Relaxed structures from a DFT study of interstitial H in amorphous In-Zn oxide (In:Zn = 1:5)

They can include metastable forms and reference structures, such as a clean host or a free molecule. Learned potentials proposed many of the starting structures, and made any amorphous part.

A periodic cell (HIn12O78Zn60, charge -1), relaxed in HSE06:
151
Lattice="12.2446 0 0 0 12.2446 0 0 0 12.2446" pbc="T T T"
Zn 3.734 5.929 0.074
O 9.178 11.133 0.111
O 5.885 11.196 0.375
Zn 7.33 10.005 0.533
In 9.527 6.22 0.558
Zn 7.718 3.218 0.66
O 3.727 7.822 0.701
In 5.939 0.985 0.908
Zn 11.918 1.632 0.878
O 5.71 3.137 0.995
O 0.559 6.927 1.015
O 0.803 0.07 1.212
O 10.003 8.135 1.192
O 1.061 3.02 1.289
H 6.119 8.779 1.329
Zn 4.051 11.05 1.258
O 3.935 0.795 1.649
Zn 0.306 4.963 1.621
In 5.716 7.058 1.601
Zn 11.77 8.627 1.589
O 1.212 9.661 1.585
Zn 2.125 7.912 1.677
Zn 2.176 1.502 1.869
O 7.818 6.375 1.932
O 10.439 1.19 2.028
O 10.589 5.091 2.072
O 4.108 5.415 2.058
In 9.627 11.416 2.14
O 8.017 10.065 2.386
O 8.281 3.159 2.522
Zn 10.208 3.182 2.456
Zn 8.493 8.178 2.476
Zn 5.006 3.755 2.741
O 11.101 10.08 2.914
O 6.319 0.614 3.034
O 4.505 10.61 3.091
In 0.77 11.131 3.106
Zn 6.487 10.863 3.216
Zn 8.059 4.991 3.306
Zn 2.767 5.72 3.514
O 2.235 0.39 3.616
O 0.89 5.112 3.565
O 2.56 7.686 3.55
O 5.66 7.658 3.649
Zn 7.79 1.669 3.737
Zn 4.114 8.859 3.829
In 4.31 0.513 3.856
Zn 11.061 5.793 3.906
O 9.008 0.107 3.982
Zn 10.694 1.076 4.06
O 4.144 2.625 4.136
O 6.3 4.557 4.088
O 11.091 2.948 4.207
O 8.872 7.952 4.37
Zn 10.494 8.991 4.454
O 12.021 12.208 4.67
O 9.366 5.116 4.834
Zn 5.505 6.148 4.824
Zn 1.196 8.173 4.788
Zn 0.476 3.808 4.922
O 11.643 7.397 4.868
Zn 7.042 8.448 4.894
O 1.291 10.096 4.997
O 6.96 10.347 5.029
Zn 1.461 0.783 5.28
O 3.701 5.483 5.353
O 8.006 2.441 5.54
Zn 8.663 11.216 5.512
Zn 9.82 3.36 5.658
Zn 6.735 3.85 5.798
O 4.112 8.886 5.8
Zn 8.842 6.643 5.901
O 1.626 2.613 5.955
In 3.583 3.416 5.982
O 10.204 10.109 6.012
O 4.275 11.835 5.973
O 6.879 6.907 6.09
Zn 2.836 10.367 6.141
Zn 12.031 10.859 6.215
Zn 5.524 10.278 6.284
O 11.834 4.695 6.503
Zn 3.457 7.135 6.468
O 1.57 7.664 6.688
Zn 7.147 1.419 7.003
O 5.294 2.296 6.955
In 12.003 6.644 6.955
O 0.925 0.014 7.079
O 10.58 2.269 7.136
O 8.216 12.047 7.191
Zn 0.223 1.792 7.265
O 6.733 4.644 7.545
O 9.986 7.145 7.492
Zn 4.705 0.469 7.745
Zn 10.025 9.112 7.663
O 6.305 9.357 7.778
Zn 6.3 6.669 7.908
Zn 9.486 0.996 8.13
O 3.36 4.121 8.08
O 11.961 9.742 8.078
Zn 11.321 3.896 8.185
O 2.853 10.048 8.163
O 4.235 6.992 8.29
Zn 5.253 3.684 8.444
Zn 4.571 9.002 8.542
Zn 7.524 10.682 8.523
Zn 8.154 3.942 8.63
Zn 1.932 11.745 8.639
O 7.909 2.075 8.737
In 1.369 8.636 8.659
O 3.223 0.94 8.834
O 0.77 6.554 8.942
O 0.471 2.731 9
Zn 2.441 2.713 9.07
Zn 2.813 5.791 9.098
O 6.079 11.992 9.087
O 9.854 4.565 9.228
Zn 9.4 6.553 9.348
O 9.201 9.822 9.267
O 7.409 6.545 9.528
Zn 11.089 10.783 9.493
O 10.392 0.293 9.649
Zn 11.995 1.325 10.166
Zn 6.672 1.504 10.15
O 5.934 3.592 10.221
O 5.066 9.22 10.41
O 1.138 12.215 10.391
Zn 6.392 7.835 10.746
O 1.661 8.544 10.72
Zn 5.316 11.201 10.724
Zn 3.076 0.654 10.896
Zn 6.902 5.139 10.898
O 10.437 7.083 10.927
O 2.417 5.525 11.014
O 2.786 2.66 11.052
Zn 10.377 3.894 11.05
In 0.44 6.723 11.1
O 5.002 1.062 11.199
O 11.574 9.981 11.211
Zn 3.449 8.917 11.404
In 9.716 9.152 11.363
Zn 9.412 0.619 11.462
O 10.835 2.073 11.562
Zn 4.62 3.028 11.574
Zn 1.429 3.806 11.677
O 12.001 4.776 11.683
O 7.853 8.485 11.75
O 8.619 4.593 11.828
O 5.655 6.251 11.846
O 3.171 10.931 11.782
O 7.708 1.5 11.918
In 1.056 10.771 11.978

A periodic cell (HIn12O78Zn60, charge +1), relaxed in r2SCAN:
151
Lattice="12.2446 0 0 0 12.2446 0 0 0 12.2446" pbc="T T T"
O 9.164 11.152 0.111
O 5.82 11.256 0.357
Zn 3.122 5.89 0.504
Zn 7.374 10.263 0.453
In 9.572 6.131 0.585
Zn 7.708 3.257 0.669
O 1.237 6.42 0.783
O 3.851 7.845 0.836
In 5.902 1.093 0.89
Zn 11.853 1.476 0.872
O 5.697 3.258 0.978
O 0.834 0.009 1.17
O 10.075 8.02 1.225
O 0.966 2.929 1.308
Zn 11.566 9.11 1.324
Zn 4.016 11.113 1.25
In 5.676 6.755 1.534
O 3.918 0.837 1.646
O 1.175 9.61 1.587
Zn 0.465 4.811 1.738
Zn 2.106 7.965 1.746
Zn 2.155 1.487 1.872
O 7.813 6.341 1.896
O 10.737 5.055 2.034
O 10.412 1.19 2.074
O 4.03 5.341 2.154
In 9.51 11.492 2.178
O 7.919 10.043 2.338
Zn 8.478 8.177 2.38
O 8.309 3.186 2.522
Zn 10.245 3.174 2.461
Zn 5.01 3.685 2.768
O 11.033 10.192 2.904
O 6.32 0.658 3.013
O 4.493 10.622 3.054
In 0.753 11.147 3.125
Zn 6.469 10.92 3.233
Zn 8.082 4.999 3.316
O 5.72 7.706 3.416
O 2.227 0.392 3.613
O 2.571 7.667 3.579
O 0.904 5.086 3.661
Zn 2.751 5.704 3.657
Zn 7.766 1.724 3.76
Zn 4.134 8.855 3.751
In 4.311 0.509 3.886
Zn 11.092 5.794 3.889
O 8.956 0.134 4.044
O 6.294 4.607 4.041
Zn 10.655 1.086 4.134
O 4.151 2.615 4.159
O 11.097 2.95 4.233
O 8.909 7.96 4.28
Zn 10.518 9.001 4.42
Zn 5.506 6.23 4.736
O 12.013 12.227 4.697
O 9.393 5.131 4.818
Zn 1.2 8.177 4.799
Zn 7.088 8.478 4.762
O 11.655 7.4 4.855
Zn 0.478 3.761 4.997
O 1.285 10.09 5
O 6.964 10.351 5.018
Zn 1.473 0.787 5.289
O 3.764 5.5 5.384
Zn 8.677 11.186 5.546
O 7.99 2.503 5.554
Zn 9.828 3.372 5.686
O 4.15 8.872 5.721
Zn 6.801 3.997 5.771
Zn 8.878 6.694 5.849
O 1.646 2.586 6.017
In 3.622 3.401 6.014
O 6.896 6.953 5.975
O 10.235 10.081 6.037
O 4.296 11.807 5.99
Zn 2.862 10.362 6.102
Zn 12.025 10.858 6.222
Zn 5.552 10.226 6.3
O 11.829 4.67 6.55
Zn 3.505 7.158 6.462
O 1.588 7.638 6.707
In 12.019 6.638 6.923
Zn 7.124 1.425 6.977
O 5.283 2.257 7.021
O 10.575 2.211 7.139
O 0.956 12.196 7.072
O 8.167 12.023 7.197
Zn 0.205 1.708 7.268
O 6.743 4.724 7.523
O 10.017 7.158 7.458
Zn 10.051 9.138 7.733
Zn 4.694 0.452 7.779
Zn 6.38 6.837 7.842
O 6.343 9.275 7.79
Zn 9.47 0.932 8.13
O 3.381 4.081 8.094
O 2.901 10.013 8.136
Zn 11.328 3.836 8.207
O 11.961 9.631 8.231
O 4.309 7.036 8.257
Zn 5.296 3.71 8.435
Zn 7.506 10.671 8.544
Zn 8.138 3.92 8.566
Zn 4.594 9.025 8.568
Zn 1.949 11.676 8.639
O 7.919 2.053 8.723
In 1.461 8.588 8.691
O 3.193 0.878 8.92
O 0.463 2.652 9.011
Zn 2.434 2.683 9.051
Zn 2.977 5.78 9.056
O 1.034 6.483 9.075
O 6.052 11.961 9.108
O 9.833 4.553 9.176
Zn 9.429 6.53 9.263
O 9.134 9.755 9.32
O 7.478 6.664 9.485
O 10.299 0.181 9.678
Zn 11.284 10.76 9.68
Zn 11.923 1.243 10.1
Zn 6.685 1.581 10.152
O 6.029 3.654 10.189
O 0.803 11.888 10.208
O 5.083 9.219 10.441
Zn 6.475 7.895 10.714
Zn 5.302 11.202 10.708
Zn 7.032 5.185 10.802
O 1.698 8.578 10.827
Zn 3.211 0.698 10.938
O 3.591 5.336 10.945
O 10.41 7.07 10.9
Zn 10.338 3.836 10.973
O 2.676 2.626 11.069
H 4.502 5.781 11.075
In 0.319 6.762 11.077
O 5.041 1.264 11.189
In 9.583 9.093 11.312
Zn 9.361 0.626 11.416
O 12.019 4.738 11.425
O 10.865 2.05 11.54
Zn 4.562 3.281 11.502
Zn 3.532 8.828 11.467
O 11.526 9.793 11.542
Zn 1.119 3.466 11.62
O 3.216 11.031 11.711
O 8.663 4.564 11.802
O 5.802 6.314 11.761
O 7.722 1.531 11.94
In 1.14 10.702 11.927
O 7.732 8.527 12.005

A periodic cell (HIn12O78Zn60, charge +1), relaxed in HSE06:
151
Lattice="12.2446 0 0 0 12.2446 0 0 0 12.2446" pbc="T T T"
O 9.187 11.167 0.129
O 5.83 11.262 0.349
Zn 3.137 5.909 0.502
Zn 7.402 10.29 0.451
In 9.567 6.137 0.595
Zn 7.705 3.249 0.669
O 1.246 6.41 0.772
O 3.848 7.851 0.843
In 5.895 1.091 0.884
Zn 11.856 1.469 0.881
O 5.698 3.245 0.983
O 0.835 -0.001 1.174
O 10.078 8.01 1.225
Zn 4.032 11.123 1.248
O 0.968 2.925 1.311
Zn 11.542 9.146 1.311
In 5.669 6.755 1.548
O 3.924 0.842 1.648
O 1.166 9.614 1.586
Zn 0.463 4.812 1.741
Zn 2.092 7.966 1.738
Zn 2.151 1.47 1.876
O 7.807 6.352 1.892
O 10.735 5.058 2.026
O 10.407 1.193 2.071
O 4.039 5.347 2.157
In 9.514 11.496 2.186
O 7.926 10.055 2.335
Zn 8.484 8.187 2.374
O 8.309 3.191 2.521
Zn 10.239 3.18 2.471
Zn 5.011 3.685 2.775
O 11.032 10.204 2.905
O 6.313 0.66 3.006
O 4.499 10.624 3.055
In 0.76 11.14 3.12
Zn 6.472 10.922 3.231
Zn 8.077 5.003 3.31
O 5.719 7.704 3.414
O 2.241 0.372 3.609
O 2.562 7.669 3.571
Zn 7.768 1.719 3.749
O 0.904 5.084 3.66
Zn 2.753 5.71 3.659
Zn 4.133 8.853 3.748
In 4.314 0.507 3.875
Zn 11.09 5.794 3.882
O 8.963 0.135 4.038
O 6.295 4.613 4.044
Zn 10.669 1.081 4.117
O 4.161 2.604 4.173
O 11.094 2.949 4.235
O 8.905 7.967 4.277
Zn 10.514 9.004 4.422
Zn 5.508 6.231 4.738
O 12.032 12.231 4.673
O 9.394 5.135 4.817
O 11.654 7.403 4.846
Zn 1.204 8.18 4.802
Zn 7.085 8.471 4.769
Zn 0.473 3.764 5
O 1.284 10.091 4.992
O 6.965 10.346 5.012
Zn 1.491 0.776 5.284
O 3.765 5.491 5.386
O 7.987 2.498 5.546
Zn 8.671 11.189 5.545
Zn 9.82 3.364 5.674
O 4.142 8.864 5.717
Zn 6.81 3.991 5.765
Zn 8.879 6.7 5.843
O 1.655 2.582 5.998
In 3.621 3.394 6.015
O 6.897 6.949 5.985
O 10.241 10.088 6.036
O 4.283 11.809 5.987
Zn 2.86 10.347 6.112
Zn 12.026 10.87 6.198
Zn 5.542 10.235 6.28
Zn 3.488 7.154 6.465
O 11.847 4.681 6.56
O 1.568 7.632 6.715
In 12.008 6.644 6.892
Zn 7.126 1.433 6.979
O 5.273 2.248 7.021
O 10.576 2.218 7.135
O 0.947 12.201 7.063
O 8.168 12.029 7.193
Zn 0.209 1.72 7.253
O 6.744 4.71 7.518
O 10.032 7.16 7.459
Zn 10.074 9.142 7.736
Zn 4.679 0.45 7.785
Zn 6.37 6.789 7.846
O 6.325 9.312 7.782
Zn 9.466 0.942 8.13
O 3.382 4.067 8.09
O 2.881 9.991 8.142
Zn 11.32 3.836 8.203
O 4.313 7.021 8.248
O 11.968 9.633 8.252
Zn 5.298 3.699 8.432
Zn 7.504 10.68 8.535
Zn 8.126 3.912 8.591
Zn 4.593 9.009 8.561
Zn 1.926 11.663 8.634
O 7.912 2.05 8.722
In 1.445 8.579 8.704
O 3.175 0.859 8.922
O 0.457 2.644 8.999
Zn 2.428 2.672 9.051
Zn 2.984 5.768 9.059
O 1.057 6.489 9.095
O 6.049 11.972 9.123
O 9.828 4.547 9.181
Zn 9.433 6.523 9.268
O 9.148 9.76 9.321
O 7.477 6.654 9.49
O 10.295 0.191 9.677
Zn 11.278 10.769 9.691
Zn 11.919 1.239 10.092
Zn 6.684 1.563 10.158
O 6.043 3.661 10.184
O 0.8 11.883 10.22
O 5.069 9.205 10.436
Zn 6.479 7.897 10.726
Zn 5.295 11.181 10.707
Zn 7.024 5.197 10.829
O 1.679 8.578 10.835
Zn 3.208 0.701 10.934
O 10.423 7.073 10.906
Zn 10.344 3.847 10.985
O 3.606 5.332 10.95
O 2.672 2.63 11.061
H 4.505 5.776 11.079
In 0.325 6.75 11.078
O 5.033 1.27 11.196
In 9.593 9.087 11.298
Zn 9.373 0.635 11.429
O 12.029 4.742 11.419
O 10.884 2.055 11.542
Zn 4.573 3.271 11.495
Zn 3.52 8.831 11.469
Zn 1.116 3.457 11.633
O 11.515 9.811 11.556
O 3.207 11.028 11.716
O 8.668 4.575 11.819
O 5.802 6.329 11.786
O 7.717 1.525 11.944
In 1.138 10.701 11.93
O 7.748 8.559 11.982

A periodic cell (HIn12O78Zn60, charge +1), relaxed in r2SCAN:
151
Lattice="12.2446 0 0 0 12.2446 0 0 0 12.2446" pbc="T T T"
O 9.149 11.042 0.074
O 5.813 11.186 0.383
Zn 7.362 10.198 0.471
Zn 7.713 3.25 0.637
In 9.633 6.128 0.572
O 3.908 7.885 0.792
In 5.934 1.004 0.939
Zn 11.903 1.576 0.861
O 5.722 3.162 1.021
O 0.585 6.922 1.049
O 9.963 8.127 1.131
O 0.818 0.036 1.185
O 1.013 2.996 1.305
Zn 3.994 11.078 1.281
Zn 11.77 8.599 1.589
O 1.254 9.616 1.619
O 3.918 0.815 1.662
Zn 0.332 4.932 1.662
Zn 2.204 7.881 1.661
In 5.684 6.696 1.772
Zn 2.154 1.506 1.878
O 7.849 6.378 1.925
O 10.428 1.114 2.017
O 10.61 5.051 2.123
O 4.029 5.331 2.086
In 9.607 11.352 2.153
O 7.913 9.982 2.327
Zn 10.227 3.118 2.441
O 8.296 3.146 2.509
Zn 8.539 8.144 2.51
Zn 4.978 3.69 2.766
O 11.079 10.01 2.918
O 6.316 0.602 3.052
O 4.496 10.608 3.092
In 0.761 11.105 3.108
Zn 8.12 4.968 3.302
Zn 6.479 10.868 3.262
Zn 2.734 5.678 3.548
O 2.21 0.39 3.623
O 0.873 5.087 3.603
O 2.587 7.654 3.559
O 5.709 7.732 3.559
Zn 7.785 1.666 3.737
Zn 4.094 8.87 3.816
In 4.294 0.503 3.892
O 8.973 0.06 3.973
O 6.297 4.647 4.017
Zn 11.081 5.756 3.962
Zn 10.663 1.043 4.071
O 4.169 2.613 4.179
O 11.082 2.91 4.213
O 8.885 7.954 4.394
Zn 10.515 8.984 4.53
O 11.982 12.16 4.681
Zn 5.477 6.208 4.827
Zn 1.202 8.143 4.774
Zn 0.473 3.76 4.943
O 9.355 5.106 4.869
O 11.651 7.386 4.876
Zn 7.07 8.463 4.91
O 1.27 10.065 5.008
O 6.96 10.348 5.075
Zn 1.419 0.767 5.282
O 3.713 5.487 5.363
O 7.982 2.469 5.526
Zn 8.685 11.206 5.53
Zn 9.823 3.341 5.676
Zn 6.792 3.959 5.729
O 4.147 8.863 5.8
Zn 8.842 6.648 5.932
O 1.619 2.584 5.989
In 3.583 3.41 6.019
O 4.268 11.801 6.002
O 6.854 6.913 6.079
O 10.182 10.086 6.106
Zn 2.824 10.351 6.113
Zn 12.008 10.834 6.245
Zn 5.519 10.246 6.324
O 11.83 4.692 6.498
Zn 3.436 7.123 6.466
O 1.572 7.676 6.705
Zn 7.114 1.481 7.006
O 5.252 2.275 7.017
In 11.997 6.656 6.967
O 10.587 2.246 7.148
O 0.918 12.22 7.085
O 8.219 12.109 7.164
Zn 0.228 1.756 7.29
O 6.72 4.615 7.529
O 9.984 7.18 7.491
Zn 4.657 0.483 7.753
Zn 9.971 9.164 7.819
Zn 6.209 6.55 7.874
O 6.337 9.331 7.865
O 3.344 4.115 8.118
O 2.843 10.04 8.131
Zn 9.5 0.999 8.159
Zn 11.34 3.886 8.174
O 11.904 9.696 8.176
O 4.229 6.983 8.29
Zn 5.245 3.65 8.482
Zn 4.489 8.99 8.533
Zn 7.481 10.865 8.459
Zn 8.16 3.955 8.626
Zn 1.957 11.728 8.635
In 1.382 8.625 8.7
O 7.919 2.088 8.755
O 3.199 0.921 8.927
O 0.462 2.709 9.028
O 0.777 6.556 8.984
Zn 2.429 2.714 9.114
Zn 2.788 5.778 9.09
O 6.054 12.07 9.065
O 9.871 4.55 9.215
Zn 9.453 6.516 9.296
O 7.452 6.637 9.438
O 8.817 9.56 9.375
Zn 11.463 10.881 9.642
O 10.315 0.169 9.677
Zn 6.974 8.556 9.735
Zn 11.939 1.32 10.155
Zn 6.692 1.574 10.173
O 5.939 3.702 10.251
O 5.164 9.326 10.331
O 0.91 12.021 10.28
Zn 5.294 11.277 10.699
Zn 6.918 5.304 10.838
O 1.805 8.562 10.778
O 10.397 7.072 10.915
Zn 3.14 0.673 10.96
Zn 10.373 3.865 11.028
O 2.425 5.526 11.031
O 2.776 2.643 11.103
In 0.467 6.738 11.133
O 5.055 1.135 11.211
O 11.616 9.826 11.288
Zn 9.377 0.59 11.443
Zn 3.647 8.915 11.416
In 9.717 9.092 11.37
O 10.805 2.047 11.556
Zn 4.625 3.106 11.604
Zn 1.411 3.802 11.71
O 11.975 4.786 11.707
O 7.579 8.526 11.71
O 3.2 11.011 11.743
O 8.618 4.599 11.79
O 7.722 1.482 11.95
O 5.753 6.233 12.009
H 7.046 7.74 11.954
In 1.118 10.686 11.996
Zn 3.82 6.036 12.171

A periodic cell (HIn12O78Zn60, charge +1), relaxed in HSE06:
151
Lattice="12.2446 0 0 0 12.2446 0 0 0 12.2446" pbc="T T T"
O 9.16 11.045 0.084
O 5.819 11.194 0.382
Zn 7.374 10.216 0.475
Zn 7.709 3.245 0.633
In 9.625 6.138 0.574
O 3.893 7.894 0.795
In 5.927 1.005 0.935
Zn 11.905 1.58 0.865
O 5.719 3.151 1.019
O 0.582 6.938 1.031
O 9.954 8.127 1.12
O 0.817 0.041 1.199
O 1.018 2.998 1.305
Zn 4.007 11.088 1.283
Zn 11.766 8.625 1.543
O 1.255 9.636 1.621
O 3.923 0.819 1.665
Zn 0.318 4.945 1.658
Zn 2.19 7.897 1.668
In 5.68 6.692 1.771
Zn 2.152 1.497 1.888
O 7.84 6.389 1.919
O 10.423 1.113 2.009
O 10.599 5.063 2.116
O 4.035 5.338 2.097
In 9.613 11.35 2.153
O 7.918 9.994 2.328
O 8.295 3.149 2.505
Zn 10.22 3.127 2.452
Zn 8.541 8.153 2.501
Zn 4.98 3.688 2.77
O 11.08 10.017 2.908
O 6.311 0.606 3.046
O 4.503 10.61 3.097
In 0.765 11.101 3.113
Zn 8.118 4.972 3.291
Zn 6.485 10.875 3.269
O 5.708 7.725 3.545
O 2.225 0.37 3.623
O 0.867 5.086 3.598
Zn 2.731 5.684 3.558
O 2.578 7.656 3.561
Zn 7.789 1.661 3.727
Zn 4.097 8.865 3.813
In 4.298 0.5 3.884
O 8.98 0.055 3.964
Zn 10.676 1.035 4.047
O 6.301 4.649 4.017
Zn 11.08 5.756 3.963
O 4.173 2.601 4.188
O 11.08 2.905 4.211
O 8.891 7.957 4.384
Zn 10.522 8.983 4.527
O 11.997 12.165 4.664
Zn 5.477 6.207 4.816
Zn 1.2 8.146 4.785
Zn 0.47 3.76 4.942
O 9.351 5.104 4.868
O 11.649 7.382 4.886
Zn 7.073 8.45 4.895
O 1.269 10.066 5.01
O 6.965 10.334 5.075
Zn 1.435 0.759 5.279
O 3.718 5.476 5.369
O 7.982 2.465 5.519
Zn 8.686 11.203 5.527
Zn 9.823 3.329 5.667
Zn 6.826 3.973 5.723
O 4.145 8.853 5.797
Zn 8.854 6.656 5.924
O 1.631 2.583 5.972
In 3.589 3.4 6.018
O 4.267 11.796 6.002
O 6.859 6.906 6.071
O 10.195 10.088 6.103
Zn 2.828 10.338 6.121
Zn 12.011 10.846 6.236
Zn 5.516 10.239 6.311
O 11.834 4.693 6.504
Zn 3.427 7.117 6.473
O 1.56 7.667 6.713
Zn 7.117 1.489 7.003
O 5.242 2.265 7.02
In 11.998 6.646 6.965
O 10.588 2.243 7.147
O 0.916 12.224 7.079
O 8.217 12.107 7.158
Zn 0.234 1.766 7.275
O 6.727 4.612 7.525
O 9.999 7.177 7.492
Zn 4.645 0.481 7.757
Zn 9.991 9.161 7.821
Zn 6.217 6.546 7.867
O 6.325 9.337 7.87
O 3.343 4.102 8.112
O 2.826 10.021 8.135
Zn 9.497 0.994 8.158
Zn 11.328 3.877 8.173
O 11.904 9.701 8.211
O 4.229 6.974 8.287
Zn 7.476 10.866 8.449
Zn 5.248 3.653 8.47
Zn 4.483 8.98 8.538
Zn 1.938 11.717 8.635
Zn 8.145 3.942 8.652
In 1.367 8.617 8.701
O 7.917 2.079 8.751
O 3.184 0.902 8.931
O 0.458 2.7 9.017
O 0.77 6.555 8.982
Zn 2.426 2.702 9.112
Zn 2.788 5.769 9.091
O 6.054 12.068 9.069
O 9.864 4.544 9.219
Zn 9.454 6.51 9.299
O 7.449 6.638 9.438
O 8.825 9.559 9.379
O 10.311 0.168 9.681
Zn 6.974 8.558 9.734
Zn 11.461 10.878 9.683
Zn 11.928 1.318 10.143
Zn 6.698 1.557 10.175
O 5.955 3.707 10.239
O 5.152 9.321 10.333
O 0.898 12.013 10.289
Zn 5.294 11.267 10.7
O 1.793 8.542 10.762
Zn 6.905 5.322 10.853
O 10.394 7.076 10.921
Zn 3.143 0.678 10.957
Zn 10.38 3.878 11.039
O 2.432 5.526 11.033
O 2.784 2.646 11.095
In 0.478 6.729 11.128
O 5.055 1.127 11.213
O 11.609 9.836 11.348
Zn 3.625 8.925 11.417
In 9.716 9.09 11.367
Zn 9.384 0.597 11.457
O 10.815 2.052 11.555
Zn 4.643 3.092 11.586
Zn 1.429 3.806 11.724
O 11.988 4.794 11.71
O 7.581 8.546 11.706
O 8.62 4.611 11.801
O 3.186 11.011 11.751
O 7.716 1.477 11.953
O 5.742 6.244 12.021
H 7.057 7.764 11.959
In 1.114 10.712 12.013
Zn 3.807 6.059 12.188

A periodic cell (HIn12O78Zn60, charge +1), relaxed in r2SCAN:
151
Lattice="12.2446 0 0 0 12.2446 0 0 0 12.2446" pbc="T T T"
O 5.844 5.995 0.125
O 9.261 11.109 0.119
Zn 3.874 5.817 0.312
Zn 7.475 10.437 0.422
O 5.79 11.18 0.413
In 9.968 6.01 0.475
Zn 7.732 3.233 0.616
O 3.909 7.969 0.683
In 5.915 1.022 0.947
Zn 11.921 1.577 0.865
O 5.737 3.15 1.007
O 0.641 6.89 1.055
In 5.967 7.814 1.076
O 10.078 8.031 1.116
O 0.848 0.048 1.201
O 1.01 3.014 1.311
H 7.343 5.902 1.261
Zn 3.94 11.109 1.279
Zn 11.838 8.615 1.579
O 1.312 9.623 1.614
O 3.909 0.826 1.673
Zn 2.244 7.866 1.661
Zn 0.482 4.916 1.802
O 8.06 6.236 1.848
Zn 2.165 1.549 1.914
O 3.575 5.014 2.043
O 10.495 1.116 2.074
O 10.731 5 2.155
In 9.663 11.383 2.209
O 7.956 9.999 2.31
Zn 8.662 8.166 2.406
O 8.342 3.098 2.485
Zn 10.28 3.103 2.471
Zn 4.908 3.733 2.71
O 11.112 9.993 2.926
O 6.326 0.6 3.05
O 4.5 10.611 3.067
In 0.791 11.103 3.126
O 5.801 7.817 3.209
Zn 6.495 10.879 3.234
Zn 8.133 4.873 3.323
O 2.619 7.639 3.541
O 2.22 0.398 3.648
Zn 2.696 5.649 3.62
Zn 7.782 1.674 3.75
O 0.827 5.106 3.754
Zn 4.137 8.849 3.762
In 4.31 0.504 3.911
O 8.982 0.073 4.017
O 6.295 4.606 3.951
Zn 11.084 5.747 4.005
Zn 10.676 1.044 4.146
O 4.196 2.601 4.196
O 11.078 2.9 4.276
O 8.916 7.909 4.283
Zn 5.486 6.264 4.469
Zn 10.52 8.976 4.546
Zn 7.09 8.451 4.724
O 11.992 12.128 4.702
Zn 1.227 8.119 4.772
O 9.348 5.1 4.87
O 11.656 7.397 4.907
Zn 0.457 3.728 5.037
O 1.293 10.044 5.02
O 6.971 10.317 5.036
Zn 1.433 0.745 5.318
O 3.806 5.499 5.321
O 7.942 2.509 5.532
Zn 8.665 11.194 5.554
Zn 9.795 3.338 5.711
Zn 6.752 4.032 5.716
O 4.183 8.819 5.729
Zn 8.81 6.663 5.889
O 6.803 6.916 5.903
O 1.639 2.561 6.039
In 3.606 3.418 6.018
O 4.308 11.768 6.009
O 10.154 10.061 6.128
Zn 2.873 10.319 6.09
Zn 5.555 10.175 6.309
Zn 12.003 10.799 6.259
O 11.775 4.683 6.538
Zn 3.496 7.085 6.46
O 1.601 7.625 6.683
Zn 7.095 1.488 6.993
In 11.992 6.645 6.98
O 5.244 2.283 7.057
O 0.909 12.189 7.103
O 10.564 2.203 7.159
O 8.152 12.073 7.19
Zn 0.206 1.718 7.311
O 6.708 4.695 7.511
O 9.945 7.169 7.471
Zn 4.654 0.474 7.761
Zn 6.27 6.69 7.786
Zn 9.931 9.141 7.859
O 6.335 9.24 7.853
O 3.341 4.142 8.12
O 2.87 10.016 8.121
Zn 9.457 0.961 8.163
Zn 11.299 3.852 8.194
O 11.878 9.661 8.184
O 4.246 6.996 8.297
Zn 5.244 3.717 8.48
Zn 7.428 10.781 8.48
In 1.388 8.604 8.637
Zn 4.523 8.98 8.559
Zn 1.972 11.703 8.636
Zn 8.077 3.958 8.652
O 7.89 2.078 8.755
O 3.179 0.927 8.922
O 0.444 2.698 9.03
O 0.824 6.541 8.986
Zn 2.414 2.734 9.096
O 6.017 12.008 9.091
O 9.815 4.539 9.197
Zn 2.874 5.79 9.18
Zn 9.424 6.509 9.289
O 7.418 6.659 9.472
O 8.766 9.515 9.452
O 10.31 0.143 9.667
Zn 11.441 10.829 9.676
Zn 6.973 8.496 10.033
Zn 11.942 1.286 10.136
Zn 6.679 1.54 10.165
O 5.959 3.758 10.247
O 0.892 11.985 10.262
O 5.169 9.289 10.386
O 1.723 8.608 10.736
Zn 5.253 11.268 10.733
Zn 3.131 0.716 10.948
Zn 6.901 5.368 10.901
O 10.425 7.101 10.857
Zn 10.351 3.802 10.963
O 2.766 2.681 11.091
O 2.519 5.578 11.132
In 0.537 6.74 11.12
O 5.049 1.151 11.209
Zn 3.522 8.942 11.298
Zn 9.398 0.607 11.428
In 9.675 9.058 11.442
O 11.575 9.833 11.358
O 10.832 2.029 11.553
Zn 4.636 3.131 11.584
O 11.915 4.826 11.666
O 3.192 11.037 11.713
Zn 1.432 3.877 11.754
O 8.659 4.596 11.801
O 7.72 1.452 11.936
O 7.505 8.574 12.007
In 1.094 10.715 12.002
